Relaxed structures from a DFT study of Al on Si's site in ZrSiO4 (I41/amd)

They can include metastable forms and reference structures, such as a clean host or a free molecule. Learned potentials proposed many of the starting structures, and made any amorphous part.

A periodic cell (AlO120Si29Zr30, charge -1), relaxed in r2SCAN:
180
Lattice="-9.9343 3.3114 -8.9818 3.3114 9.9343 8.9818 9.9343 -3.3114 -8.9818" pbc="T T T"
O 0.001 1.216 -16.045
O 1.223 3.313 -14.536
O 1.217 0.001 -13.894
Zr 3.307 -0.001 -13.464
Si -0.002 3.311 -13.467
O -3.312 2.048 -13.154
O 3.31 2.094 -13.043
O -0.008 2.09 -12.399
O -0.008 4.533 -12.4
Zr -0.008 0.006 -11.975
Al -3.312 3.311 -11.975
Si 3.303 3.313 -11.972
O 2.092 6.625 -11.554
O 2.091 -0.002 -11.55
O 4.529 0 -11.548
O 2.092 3.314 -10.898
O 4.53 3.313 -10.91
O -4.575 3.312 -10.796
O -2.048 3.311 -10.796
Si 3.309 -0.001 -10.477
Si 3.311 6.623 -10.481
Zr -6.586 3.312 -10.448
Zr -0.038 3.311 -10.448
O 6.622 -1.219 -10.057
O 6.622 1.219 -10.057
O 0.011 1.211 -10.047
O 0.01 5.409 -10.048
O -3.312 1.202 -9.391
O 3.309 1.218 -9.406
O -3.312 5.421 -9.391
O 3.311 5.406 -9.408
O 3.311 7.839 -9.408
Si 6.622 0 -8.982
Zr -3.312 3.311 -8.996
Zr 3.303 3.312 -8.99
Si 0.002 6.626 -8.979
O 5.4 3.33 -8.578
O -7.848 3.31 -8.541
O -5.409 3.31 -8.503
O -1.215 3.312 -8.503
O 1.224 3.312 -8.541
O 1.221 -0.006 -7.903
O 5.397 -0.001 -7.921
O 7.848 0.001 -7.921
O -1.216 6.624 -7.906
O 1.22 6.627 -7.907
O 5.401 6.619 -7.907
Zr 3.317 0 -7.48
Si -6.637 3.309 -7.461
Si 0.013 3.314 -7.461
Si 6.62 3.325 -7.508
Zr -3.312 6.617 -7.489
Zr 3.311 6.623 -7.484
O 3.309 2.095 -7.063
O 3.307 4.532 -7.062
O 3.315 8.713 -7.062
O -3.311 2.086 -7.048
O -3.313 4.537 -7.048
O 6.623 -2.097 -6.466
O 6.622 2.096 -6.466
O 0.018 2.092 -6.392
O -6.642 4.53 -6.392
O 0.018 4.534 -6.391
O 6.621 4.536 -6.428
O 0.001 8.709 -6.428
Zr 0.002 0 -5.982
Zr 6.622 0 -5.973
Si -3.312 3.311 -5.987
Si 3.308 3.313 -5.99
Zr -6.626 6.623 -5.982
Zr 0 6.631 -5.979
Zr 6.622 6.615 -5.979
Si 3.314 9.932 -5.99
O 2.087 -0.002 -5.554
O 4.513 0 -5.578
O 8.732 0 -5.578
O -4.533 6.626 -5.561
O -2.094 6.624 -5.563
O 2.094 6.623 -5.561
O 4.528 6.622 -5.561
O -4.531 3.311 -4.912
O -2.093 3.311 -4.912
O 2.094 3.31 -4.912
O 4.525 3.322 -4.921
O 8.723 3.323 -4.923
O -2.101 9.922 -4.923
O 2.097 9.924 -4.921
Si 3.312 0 -4.485
Zr 0.003 3.313 -4.482
Zr 6.623 3.274 -4.521
Si -3.313 6.625 -4.492
Si 3.311 6.623 -4.488
Zr -0.001 9.972 -4.521
O 6.623 1.263 -4.173
O 0.001 1.218 -4.061
O 0.001 5.403 -4.059
O 6.62 5.404 -4.071
O -6.626 7.842 -4.066
O 0.002 7.842 -4.071
O 6.621 7.842 -4.059
O -3.313 1.218 -3.421
O 3.319 1.221 -3.418
O -3.311 5.404 -3.421
O 3.309 5.404 -3.415
O 9.935 5.403 -3.419
O -3.314 7.842 -3.419
O 3.313 7.841 -3.415
Si 0.007 -0.002 -2.99
Zr -3.312 3.311 -2.994
Zr 3.319 3.305 -2.993
Zr 9.927 3.303 -2.994
Si 0.001 6.63 -2.997
Si 6.621 6.615 -2.997
Zr -3.305 9.942 -2.994
O -1.219 3.311 -2.566
O 1.219 3.313 -2.568
O 5.401 3.304 -2.569
O 7.844 3.303 -2.57
O -5.405 9.932 -2.572
O -1.222 9.942 -2.569
O 1.221 9.942 -2.569
O 1.218 -0.003 -1.916
O -1.218 6.624 -1.926
O 1.219 6.625 -1.921
O 5.403 6.62 -1.921
O 7.84 6.622 -1.926
Si 0.001 3.312 -1.495
Si 6.622 3.31 -1.502
Zr -3.313 6.626 -1.505
Zr 3.311 6.623 -1.497
Zr 9.935 6.619 -1.505
Si -0.001 9.935 -1.502
O 3.299 2.1 -1.065
O 3.311 4.534 -1.068
O 9.933 4.529 -1.076
O -3.311 8.717 -1.076
O 3.311 8.711 -1.068
O -3.323 11.148 -1.066
O 0.001 2.093 -0.424
O 0.002 4.533 -0.426
O 6.62 4.535 -0.433
O 0.001 8.71 -0.433
O 6.619 8.713 -0.426
Zr 0.007 -0.001 -0.008
Si 3.307 3.316 0.005
Zr -0.001 6.626 -0.005
Zr 6.623 6.62 -0.005
Si -3.314 9.931 0.003
Si 3.315 9.929 0.005
O -2.093 6.641 0.405
O 2.093 6.623 0.425
O 4.529 6.622 0.425
O 8.715 6.604 0.405
O 11.156 6.604 0.404
O 2.089 3.317 1.079
O 4.525 3.313 1.078
O -2.096 9.933 1.076
O 2.097 9.932 1.079
Zr -0.007 3.311 1.502
Si 3.311 6.623 1.497
Si 9.936 6.609 1.474
Zr 0 9.94 1.493
O 0.001 5.409 1.916
O 6.617 5.401 1.915
O 0.005 7.844 1.915
O 6.62 7.836 1.916
O 3.311 5.405 2.57
O 3.311 7.841 2.57
O -3.331 12.023 2.591
Si 0.004 6.627 2.989
Si 6.617 6.618 2.989
O -1.218 9.933 3.419
O 1.221 9.931 3.421
O 1.223 6.623 4.063
O 5.399 6.623 4.063
Zr 3.311 6.623 4.492
Si 0 9.932 4.489
O 3.313 8.715 4.916
O 6.63 8.712 5.563
O 2.092 9.933 7.054
